Relaxed point defects in Sc2IrFe3 (P63/mmc)

Each is one defect in a periodic cell, named by the atoms that it adds and removes. Nearby atoms may have rearranged, and its site needn't be the most stable one. Unless it was free, the lattice is the bulk crystal's, which may come from another functional.

One Sc vacancy (Fe24Ir8Sc15, net moment 52.1 μB), relaxed in r2SCAN:
47
Lattice="-4.9952 0 8.4358 -4.9952 0 -8.4358 4.9952 -8.652 0" pbc="T T T"
Fe -1.268 -7.934 -6.325
Fe -2.509 -5.786 -6.329
Fe -3.782 -3.585 -6.309
Fe -4.995 -1.483 -6.305
Sc 0 -5.773 -4.818
Sc -2.5 -1.439 -4.747
Ir 0 -8.648 -4.207
Ir -2.491 -4.328 -4.226
Sc -2.492 -7.207 -3.677
Sc -4.995 -2.885 -3.662
Fe 0 -7.179 -2.098
Fe -3.776 -5.067 -2.128
Fe -1.215 -5.069 -2.126
Fe 1.215 -5.069 -2.126
Fe -2.497 -2.848 -2.119
Fe -6.271 -0.734 -2.091
Fe -3.72 -0.734 -2.091
Fe -1.278 -0.738 -2.121
Sc -2.643 -7.128 -0.47
Sc 2.643 -7.128 -0.47
Sc -4.995 -3.048 -0.47
Sc 0 -2.885 -0.539
Ir 0 -8.65 -0.002
Ir -2.455 -4.305 -0.004
Ir 2.455 -4.305 -0.004
Ir 0 -0.047 0.001
Sc 0 -5.782 0.504
Sc -7.484 -1.436 0.506
Sc -2.507 -1.436 0.506
Fe -3.727 -7.934 2.11
Fe -1.292 -7.907 2.099
Fe 1.292 -7.907 2.099
Fe -2.487 -5.786 2.107
Fe -6.236 -3.587 2.102
Fe -3.754 -3.587 2.102
Fe -1.214 -3.585 2.127
Fe -4.995 -1.492 2.093
Sc 0 -5.772 3.685
Sc -2.496 -1.439 3.689
Ir -2.504 -4.328 4.21
Ir -4.995 -0.003 4.2
Sc -4.995 -2.89 4.738
Sc -2.503 -7.207 4.759
Fe 0 -7.18 6.303
Fe -1.219 -5.067 6.308
Fe -2.498 -2.848 6.317
Fe -3.717 -0.738 6.314

One Fe vacancy (Fe23Ir8Sc16, net moment 48.6 μB), relaxed in r2SCAN:
47
Lattice="-4.9952 0 8.4358 -4.9952 0 -8.4358 4.9952 -8.652 0" pbc="T T T"
Fe -1.265 -7.894 -6.327
Fe -2.498 -5.799 -6.327
Fe -3.78 -3.603 -6.327
Fe -4.989 -1.494 -6.327
Sc 0.004 -5.759 -4.718
Sc -2.498 -1.435 -4.739
Ir 0.013 -8.647 -4.226
Ir -2.498 -4.326 -4.212
Sc -2.498 -7.208 -3.696
Sc -4.988 -2.887 -3.685
Fe 0 -7.182 -2.109
Fe -3.776 -5.078 -2.113
Fe -1.219 -5.078 -2.113
Fe 1.219 -5.078 -2.105
Fe -2.498 -2.866 -2.084
Fe -6.271 -0.747 -2.124
Fe -3.72 -0.747 -2.094
Fe -1.275 -0.747 -2.094
Sc -2.498 -7.216 -0.591
Sc 2.498 -7.208 -0.522
Sc -5.003 -2.887 -0.533
Sc 0.007 -2.887 -0.533
Ir -4.983 -8.647 0.008
Ir -0.013 -8.647 0.008
Ir -2.498 -4.334 0.026
Sc -4.992 -5.759 0.5
Sc -0.004 -5.759 0.5
Sc -7.493 -1.435 0.521
Sc -2.498 -1.44 0.529
Fe -3.713 -7.915 2.109
Fe -1.283 -7.915 2.109
Fe 1.265 -7.894 2.109
Fe -6.211 -3.603 2.109
Fe -3.73 -3.613 2.109
Fe -1.266 -3.613 2.109
Fe -5.001 -1.494 2.109
Sc -0.004 -5.759 3.718
Sc -2.498 -1.44 3.689
Ir -0.013 -8.647 4.209
Ir -2.498 -4.334 4.192
Sc -2.498 -7.216 4.809
Sc -5.003 -2.887 4.751
Fe 0 -7.182 6.327
Fe -1.219 -5.078 6.33
Fe -2.498 -2.866 6.302
Fe -3.72 -0.747 6.312
Ir -2.498 -4.326 8.43

One Ir vacancy (Fe24Ir7Sc16, net moment 49.8 μB), relaxed in r2SCAN:
47
Lattice="-4.9952 0 8.4358 -4.9952 0 -8.4358 4.9952 -8.652 0" pbc="T T T"
Fe -1.267 -7.923 -6.37
Fe -4.995 -1.46 -6.37
Fe -2.488 -5.81 -6.336
Fe -3.777 -3.574 -6.334
Sc 0 -5.771 -4.75
Sc -2.5 -1.441 -4.744
Ir -4.995 -0.002 -4.257
Ir -2.499 -4.326 -4.218
Sc -2.5 -7.211 -3.692
Sc -4.995 -2.885 -3.696
Fe 0 -7.182 -2.12
Fe -3.777 -5.078 -2.102
Fe -1.221 -5.066 -2.111
Fe 1.221 -5.066 -2.111
Fe -2.488 -2.842 -2.1
Fe -6.282 -0.73 -2.11
Fe -3.709 -0.73 -2.11
Fe -1.267 -0.729 -2.066
Sc -2.457 -7.189 -0.532
Sc 2.457 -7.189 -0.532
Sc -4.995 -2.882 -0.531
Sc 0 -2.927 -0.529
Ir -2.498 -4.326 0
Ir 2.498 -4.326 0
Ir -4.995 0 0
Sc 0 -5.77 0.531
Sc -4.995 -5.725 0.529
Sc -7.452 -1.463 0.532
Sc -2.538 -1.463 0.532
Fe -3.729 -7.923 2.066
Fe -1.286 -7.922 2.11
Fe 1.286 -7.922 2.11
Fe -2.507 -5.81 2.1
Fe -6.216 -3.586 2.111
Fe -3.774 -3.586 2.111
Fe -1.219 -3.574 2.102
Fe -4.995 -1.47 2.12
Sc 0 -5.767 3.696
Sc -2.495 -1.441 3.692
Ir -2.496 -4.326 4.218
Ir 0 -8.65 4.257
Sc -2.495 -7.211 4.744
Sc -4.995 -2.881 4.75
Fe -1.219 -5.078 6.334
Fe -2.507 -2.842 6.336
Fe 0 -7.192 6.37
Fe -3.729 -0.729 6.37
